Relaxed point defects in MnPt5Si (P4/mmm)

Each is one defect in a periodic cell, named by the atoms that it adds and removes. Nearby atoms may have rearranged, and its site needn't be the most stable one. Unless it was free, the lattice is the bulk crystal's, which may come from another functional.

One Mn vacancy (Mn7Pt40Si8, net moment 31.3 μB), relaxed in r2SCAN:
55
Lattice="0 -7.8134 6.9863 -7.8134 0 6.9863 -15.6268 -15.6268 13.9727" pbc="T T T"
Si -1.949 -1.949 3.484
Pt -1.95 -3.907 4.965
Pt -3.907 -1.95 4.965
Mn -7.813 -7.813 6.986
Mn -3.893 -7.813 6.986
Pt -5.86 -5.86 6.986
Pt -1.931 -5.883 6.986
Mn -7.813 -3.893 6.986
Mn -3.907 -3.907 6.986
Pt -5.883 -1.931 6.986
Pt -7.813 -9.764 9.011
Pt -3.906 -9.763 9.008
Pt -9.764 -7.813 9.011
Pt -5.863 -7.813 9.011
Pt -7.813 -5.863 9.011
Pt -9.763 -3.906 9.008
Si -9.763 -9.763 10.489
Si -5.864 -9.763 10.489
Si -9.763 -5.864 10.489
Pt -9.763 -11.72 11.951
Pt -5.864 -11.72 11.951
Pt -11.72 -9.763 11.951
Pt -7.813 -9.756 11.963
Pt -9.756 -7.813 11.963
Pt -5.871 -7.813 11.963
Pt -11.72 -5.864 11.951
Pt -7.813 -5.871 11.963
Mn -11.734 -15.627 13.973
Pt -13.696 -13.696 13.973
Pt -9.766 -13.674 13.973
Mn -15.627 -11.734 13.973
Mn -11.72 -11.72 13.973
Pt -13.674 -9.766 13.973
Pt -9.744 -9.744 13.973
Pt -15.627 -17.569 15.983
Pt -11.72 -17.576 15.994
Pt -17.569 -15.627 15.983
Pt -13.684 -15.627 15.983
Pt -15.627 -13.684 15.983
Pt -11.72 -13.677 15.994
Pt -17.576 -11.72 15.994
Pt -13.677 -11.72 15.994
Si -13.678 -17.576 17.457
Si -17.576 -13.678 17.457
Si -13.678 -13.678 17.457
Pt -13.677 -19.534 18.937
Pt -15.627 -17.578 18.934
Pt -17.578 -15.627 18.934
Pt -13.676 -15.627 18.934
Pt -19.534 -13.677 18.937
Pt -15.627 -13.676 18.934
Pt -17.58 -17.58 20.959
Pt -19.533 -21.491 22.981
Pt -21.491 -19.533 22.981
Si -21.491 -21.491 24.461
